Relaxed structures: Si0.09375Ge0.90625/Si0.21875Ge0.78125 on Si0.75Ge0.25(001)

Each layer is strained to the substrate's lattice, and an alloy is one quasirandom cell.

A superlattice of the two layers (Ge78Si18), relaxed in r2SCAN:
96
Lattice="7.7584 0 0 0 7.7584 0 0 0 34.229" pbc="T T T"
Si 0.025 0.027 0.725
Ge -0.001 3.854 0.666
Ge 3.881 3.884 0.7
Ge 3.854 7.757 0.747
Si 1.91 0.006 2.12
Ge 5.851 0.026 2.137
Ge 1.932 3.877 2.123
Ge 5.827 3.855 2.139
Ge 1.935 1.914 3.542
Ge 1.928 5.848 3.534
Si 5.823 1.939 3.555
Ge 5.83 5.82 3.559
Ge 3.904 1.936 4.965
Ge 7.733 1.939 4.972
Ge 0.004 5.821 5
Ge 3.874 5.824 4.982
Ge 3.883 0.004 6.427
Ge 7.754 0.006 6.431
Ge 0 3.874 6.428
Ge 3.879 3.876 6.425
Ge 1.939 0.005 7.869
Ge 5.819 0 7.875
Ge 1.936 3.875 7.874
Ge 5.823 3.88 7.88
Ge 1.935 1.938 9.319
Ge 5.824 1.934 9.324
Ge 1.934 5.821 9.319
Ge 5.825 5.825 9.324
Ge 0.004 1.913 10.781
Ge 3.877 1.937 10.753
Ge -0.001 5.846 10.787
Ge 3.881 5.821 10.758
Si 0.02 0.004 12.206
Ge 3.858 0.004 12.205
Ge 3.885 3.875 12.193
Ge 7.753 3.876 12.206
Si 1.915 0 13.583
Ge 5.845 0.028 13.61
Ge 1.946 3.881 13.633
Ge 5.812 3.849 13.661
Ge 1.939 1.894 15.022
Ge 1.943 5.865 15.027
Si 5.817 1.919 15.058
Ge 5.814 5.837 15.051
Ge 3.895 1.888 16.469
Ge 7.742 1.921 16.455
Ge 0.004 5.835 16.471
Ge 3.874 5.869 16.499
Ge 0 0 17.938
Si 3.878 0.009 17.943
Ge 0.005 3.877 17.878
Ge 3.874 3.871 17.874
Si 5.796 0.005 19.298
Ge 1.939 3.894 19.328
Ge 5.819 3.874 19.312
Si 1.961 7.744 19.313
Ge 1.917 1.908 20.731
Ge 5.842 1.904 20.735
Si 1.946 5.847 20.697
Ge 5.811 5.853 20.712
Si 0.004 1.924 22.145
Ge 0.032 5.834 22.116
Ge 3.845 5.831 22.135
Ge 3.876 1.929 22.153
Ge 0.004 3.858 23.537
Ge 0.031 0.022 23.572
Ge 3.847 0.002 23.605
Ge 3.874 3.879 23.572
Si 1.93 0.009 25.004
Ge 5.826 0.003 24.999
Ge 1.934 3.87 25.009
Ge 5.824 3.874 25.004
Ge 1.916 1.904 26.438
Ge 5.818 5.825 26.435
Ge 1.939 5.853 26.408
Ge 5.841 1.931 26.463
Si 0.01 1.925 27.859
Ge 3.869 1.903 27.886
Ge 0.005 5.83 27.855
Ge 3.873 5.855 27.88
Ge 0.011 3.853 29.247
Ge 0.005 0.022 29.296
Si 3.874 0 29.324
Ge 3.869 3.878 29.289
Si 5.802 0.009 30.663
Ge 1.924 3.898 30.728
Ge 5.835 3.869 30.7
Si 1.956 7.739 30.69
Ge 1.912 1.899 32.111
Ge 5.848 1.894 32.115
Si 1.932 5.856 32.09
Ge 5.827 5.862 32.081
Si 0.005 1.892 33.537
Ge 3.877 1.925 33.523
Ge 3.855 5.837 33.496
Ge 0.025 5.87 33.522
